Relaxed structures: Pm-3m PdCu3(110) on P-6m2 WC(11-20)

3 cells of PdCu3(110) on 4 of WC(11-20), with [1-10] along [1-100]; the film is strained by +3.0% and −2.9% in the plane and −0.4% along its normal. The learned potential PET-MAD placed the film on the substrate, for up to three pairs of terminations. DFT then relaxed up to 6 Å on each side of the interface, with the rest of the substrate held and the rest of the film rigid, and the same atoms of each slab alone.

The interface (32 C, 45 Cu, 15 Pd and 32 W atoms), relaxed in r2SCAN+rVV10:
124
Lattice="0 5.0315 0 -11.3315 0 0 0 0 38.4" pbc="T T F"
W -8.499 2.423 7.635
W -5.666 2.423 7.635
W -2.833 2.423 7.635
W 0 2.423 7.635
C -9.914 0.961 7.668
C -7.081 0.961 7.668
C -4.248 0.961 7.668
C -1.416 0.961 7.668
W -8.498 0.006 8.932
W -5.665 0.006 8.932
W -2.832 0.006 8.932
W 0.001 0.006 8.932
C -9.916 3.365 8.963
C -7.083 3.365 8.963
C -4.25 3.365 8.963
C -1.417 3.365 8.963
C -9.917 0.836 10.433
C -7.084 0.836 10.433
C -4.251 0.836 10.433
C -1.418 0.836 10.433
W -8.499 2.526 10.433
W -5.666 2.526 10.433
W -2.833 2.526 10.433
W 0 2.526 10.433
W -8.498 0 11.877
W -5.665 0 11.877
W -2.832 0 11.877
W 0.001 0 11.877
C -9.917 3.351 11.882
C -7.084 3.351 11.882
C -4.252 3.351 11.882
C -1.419 3.351 11.882
C -9.915 0.849 13.315
C -7.074 0.844 13.324
C -4.249 0.841 13.335
C -1.424 0.844 13.324
W -8.495 2.518 13.332
W -5.662 2.518 13.348
W -2.837 2.518 13.348
W -0.004 2.519 13.332
W -8.493 0.007 14.75
W -5.661 0.003 14.786
W -2.837 0.003 14.786
W -0.005 0.007 14.75
C -4.249 3.349 14.819
C -9.915 3.36 14.768
C -7.07 3.354 14.792
C -1.429 3.354 14.792
C -7.072 0.849 16.207
C -1.427 0.849 16.207
C -9.915 0.883 16.17
W -8.491 2.533 16.241
W -0.008 2.533 16.241
C -4.25 0.841 16.252
W -5.665 2.535 16.308
W -2.834 2.535 16.307
C -9.915 3.468 17.502
C -7.114 3.49 17.604
C -1.385 3.49 17.604
W -11.275 5.023 17.554
W -8.555 5.023 17.554
W -5.688 0.011 17.664
W -2.81 0.011 17.664
C -4.249 3.493 17.673
Pd -7.457 1.945 19.028
Pd -1.041 1.945 19.029
Pd -4.248 1.876 19.146
Cu -9.917 3.215 19.467
Cu -4.247 4.284 19.722
Cu -7.604 4.376 19.698
Cu -0.898 4.377 19.697
Cu -9.915 0.715 19.963
Cu -5.989 0.737 20.751
Cu -2.508 0.738 20.753
Cu -6.154 3.145 21.057
Cu -2.343 3.144 21.059
Cu -11.255 2.378 21.498
Cu -8.577 2.381 21.496
Cu -4.249 2.07 22.002
Pd -8.114 4.897 22.009
Pd -0.381 4.894 22.008
Pd -4.248 4.597 22.151
Cu -9.914 1.125 23.302
Cu -6.179 1.1 23.259
Cu -2.316 1.101 23.258
Cu -9.913 3.627 23.306
Cu -6.213 3.63 23.395
Cu -2.283 3.631 23.396
Pd -8.025 2.362 24.569
Pd -4.248 2.362 24.569
Pd -0.471 2.362 24.569
Cu -8.025 4.878 24.569
Cu -4.248 4.878 24.569
Cu -0.471 4.878 24.569
Cu -9.914 1.104 25.86
Cu -6.136 1.104 25.86
Cu -2.359 1.104 25.86
Cu -9.914 3.62 25.86
Cu -6.136 3.62 25.86
Cu -2.359 3.62 25.86
Cu -8.024 2.362 27.131
Cu -4.247 2.362 27.131
Cu -0.47 2.362 27.131
Pd -8.024 4.877 27.123
Pd -4.247 4.877 27.123
Pd -0.47 4.877 27.123
Cu -9.914 1.106 28.378
Cu -6.137 1.106 28.378
Cu -2.359 1.106 28.378
Cu -9.914 3.619 28.38
Cu -6.137 3.619 28.38
Cu -2.36 3.619 28.38
Pd -8.026 2.361 29.727
Pd -4.249 2.361 29.727
Pd -0.472 2.361 29.727
Cu -8.026 4.877 29.733
Cu -4.249 4.877 29.733
Cu -0.472 4.877 29.733
Cu -9.916 1.065 30.818
Cu -6.139 1.065 30.818
Cu -2.361 1.065 30.818
Cu -9.915 3.654 30.819
Cu -6.138 3.654 30.819
Cu -2.361 3.654 30.819

The strained slab of Pm-3m PdCu3(110) alone (45 Cu and 15 Pd atoms), relaxed in r2SCAN+rVV10:
60
Lattice="0 5.0315 0 -11.3315 0 0 0 0 25.6" pbc="T T F"
Pd -8.02 2.41 7.12
Pd -4.243 2.41 7.12
Pd -0.466 2.41 7.12
Cu -8.021 4.925 7.197
Cu -4.244 4.925 7.197
Cu -0.466 4.925 7.197
Cu -9.909 1.155 8.357
Cu -6.132 1.155 8.357
Cu -2.355 1.155 8.357
Cu -9.909 3.666 8.357
Cu -6.132 3.666 8.357
Cu -2.355 3.666 8.357
Cu -8.02 2.412 9.643
Cu -4.243 2.412 9.643
Cu -0.466 2.412 9.643
Pd -8.02 4.928 9.678
Pd -4.243 4.928 9.678
Pd -0.466 4.928 9.678
Cu -9.909 1.155 10.948
Cu -6.131 1.155 10.948
Cu -2.354 1.155 10.948
Cu -9.909 3.669 10.948
Cu -6.131 3.669 10.948
Cu -2.354 3.669 10.948
Pd -8.02 2.412 12.214
Pd -4.243 2.412 12.214
Pd -0.466 2.412 12.214
Cu -8.02 4.928 12.214
Cu -4.243 4.928 12.214
Cu -0.466 4.928 12.214
Cu -9.909 1.154 13.505
Cu -6.131 1.154 13.505
Cu -2.354 1.154 13.505
Cu -9.909 3.67 13.505
Cu -6.131 3.67 13.505
Cu -2.354 3.67 13.505
Cu -8.019 2.412 14.777
Cu -4.242 2.412 14.777
Cu -0.465 2.412 14.777
Pd -8.019 4.927 14.768
Pd -4.242 4.927 14.768
Pd -0.465 4.927 14.768
Cu -9.909 1.155 16.023
Cu -6.131 1.155 16.023
Cu -2.354 1.155 16.023
Cu -9.909 3.668 16.025
Cu -6.132 3.668 16.025
Cu -2.355 3.668 16.025
Pd -8.021 2.41 17.372
Pd -4.244 2.41 17.372
Pd -0.467 2.41 17.372
Cu -8.021 4.926 17.378
Cu -4.244 4.926 17.378
Cu -0.467 4.926 17.378
Cu -9.911 1.115 18.463
Cu -6.134 1.115 18.463
Cu -2.356 1.115 18.463
Cu -9.91 3.704 18.464
Cu -6.133 3.704 18.464
Cu -2.356 3.704 18.464

The interface (32 C, 45 Cu, 15 Pd and 32 W atoms), relaxed in r2SCAN+rVV10:
124
Lattice="0 5.0315 0 -11.3315 0 0 0 0 38.4" pbc="T T F"
W -8.499 2.423 7.642
W -5.666 2.423 7.642
W -2.833 2.423 7.642
W 0 2.423 7.642
C -9.914 0.961 7.675
C -7.081 0.961 7.675
C -4.248 0.961 7.675
C -1.416 0.961 7.675
W -8.498 0.006 8.939
W -5.665 0.006 8.939
W -2.832 0.006 8.939
W 0.001 0.006 8.939
C -9.916 3.365 8.97
C -7.083 3.365 8.97
C -4.25 3.365 8.97
C -1.417 3.365 8.97
C -9.917 0.836 10.44
C -7.084 0.836 10.44
C -4.251 0.836 10.44
C -1.418 0.836 10.44
W -8.499 2.526 10.44
W -5.666 2.526 10.44
W -2.833 2.526 10.44
W 0 2.526 10.44
W -8.498 0 11.884
W -5.665 0 11.884
W -2.832 0 11.884
W 0.001 0 11.884
C -9.917 3.351 11.889
C -7.084 3.351 11.889
C -4.252 3.351 11.889
C -1.419 3.351 11.889
C -9.906 0.844 13.331
C -7.082 0.839 13.345
C -4.258 0.844 13.331
C -1.416 0.849 13.318
W -11.327 2.518 13.337
W -2.837 2.518 13.336
W -8.494 2.517 13.356
W -5.67 2.517 13.356
W -11.324 0.008 14.754
W -8.493 0.003 14.796
W -5.67 0.004 14.796
W -2.839 0.008 14.754
C -7.082 3.344 14.831
C -9.901 3.355 14.799
C -4.263 3.355 14.799
C -1.416 3.362 14.764
C -9.904 0.853 16.214
C -4.26 0.853 16.213
C -1.416 0.884 16.168
W -2.831 2.535 16.242
W -0.001 2.535 16.242
C -7.082 0.833 16.276
W -8.5 2.523 16.318
W -5.663 2.523 16.317
C -1.416 3.51 17.45
C -9.98 3.469 17.633
C -4.184 3.469 17.631
W -2.787 5.029 17.558
W -0.045 5.029 17.558
C -7.081 3.476 17.686
W -8.552 5.02 17.683
W -5.611 5.021 17.683
Cu -10.314 1.93 18.939
Cu -3.846 1.933 18.937
Cu -7.08 1.882 19.015
Cu -7.079 4.23 19.619
Cu -10.632 4.154 19.696
Cu -3.517 4.151 19.7
Pd -1.412 0.712 19.974
Cu -1.408 3.217 20.504
Pd -8.878 0.645 20.587
Pd -5.275 0.643 20.584
Cu -8.825 3.096 20.742
Cu -5.33 3.095 20.74
Cu -10.899 2.009 21.672
Cu -3.254 2.012 21.669
Cu -7.076 1.91 21.971
Cu -7.076 4.465 22.021
Cu -10.894 4.578 21.967
Cu -3.258 4.581 21.969
Cu -1.41 0.759 23.078
Pd -1.41 3.244 23.133
Cu -9.004 0.726 23.168
Cu -5.147 0.726 23.167
Pd -9.003 3.231 23.205
Pd -5.148 3.231 23.203
Cu -10.853 1.979 24.444
Cu -7.076 1.979 24.444
Cu -3.299 1.979 24.444
Cu -10.853 4.495 24.444
Cu -7.076 4.495 24.444
Cu -3.299 4.495 24.444
Pd -8.964 0.721 25.735
Pd -5.187 0.721 25.735
Pd -1.41 0.721 25.735
Cu -8.964 3.237 25.735
Cu -5.187 3.237 25.735
Cu -1.41 3.237 25.735
Cu -10.853 1.978 26.997
Cu -7.076 1.978 26.997
Cu -3.299 1.978 26.997
Cu -10.853 4.497 26.999
Cu -7.076 4.497 26.999
Cu -3.299 4.497 26.999
Cu -8.967 0.72 28.282
Cu -5.19 0.72 28.282
Cu -1.413 0.72 28.282
Pd -8.964 3.236 28.264
Pd -5.187 3.236 28.264
Pd -1.41 3.236 28.264
Cu -10.852 1.976 29.584
Cu -7.075 1.976 29.584
Cu -3.298 1.976 29.584
Cu -10.854 4.496 29.581
Cu -7.077 4.496 29.581
Cu -3.3 4.496 29.581
Cu -8.964 3.234 30.748
Cu -5.187 3.234 30.748
Cu -1.409 3.234 30.748
Pd -8.965 0.718 30.806
Pd -5.187 0.718 30.806
Pd -1.41 0.718 30.806

The strained slab of Pm-3m PdCu3(110) alone (45 Cu and 15 Pd atoms), relaxed in r2SCAN+rVV10:
60
Lattice="0 5.0315 0 -11.3315 0 0 0 0 25.6" pbc="T T F"
Cu -10.851 1.999 7.14
Cu -7.074 1.999 7.14
Cu -3.296 1.999 7.14
Cu -10.851 4.442 7.14
Cu -7.074 4.442 7.14
Cu -3.296 4.442 7.14
Pd -8.962 0.705 8.231
Pd -5.184 0.705 8.231
Pd -1.407 0.705 8.231
Cu -8.962 3.221 8.225
Cu -5.184 3.221 8.225
Cu -1.407 3.221 8.225
Cu -10.85 1.963 9.579
Cu -7.072 1.963 9.579
Cu -3.295 1.963 9.579
Cu -10.85 4.481 9.579
Cu -7.073 4.481 9.579
Cu -3.296 4.481 9.579
Cu -8.962 0.706 10.826
Cu -5.185 0.706 10.826
Cu -1.408 0.706 10.826
Pd -8.96 3.222 10.834
Pd -5.183 3.222 10.834
Pd -1.405 3.222 10.834
Cu -10.849 1.964 12.098
Cu -7.072 1.964 12.098
Cu -3.295 1.964 12.098
Cu -10.849 4.48 12.098
Cu -7.072 4.48 12.098
Cu -3.295 4.48 12.098
Pd -8.961 0.706 13.389
Pd -5.184 0.706 13.389
Pd -1.406 0.706 13.389
Cu -8.961 3.222 13.389
Cu -5.184 3.222 13.389
Cu -1.406 3.222 13.389
Cu -10.85 1.963 14.651
Cu -7.072 1.963 14.651
Cu -3.295 1.963 14.651
Cu -10.85 4.482 14.653
Cu -7.072 4.482 14.653
Cu -3.295 4.482 14.653
Cu -8.963 0.705 15.936
Cu -5.186 0.705 15.936
Cu -1.409 0.705 15.936
Pd -8.96 3.221 15.918
Pd -5.183 3.221 15.918
Pd -1.406 3.221 15.918
Cu -10.848 1.961 17.238
Cu -7.071 1.961 17.238
Cu -3.294 1.961 17.238
Cu -10.85 4.481 17.235
Cu -7.073 4.481 17.235
Cu -3.296 4.481 17.235
Cu -8.96 3.219 18.402
Cu -5.183 3.219 18.402
Cu -1.406 3.219 18.402
Pd -8.961 0.702 18.46
Pd -5.184 0.702 18.46
Pd -1.407 0.702 18.46
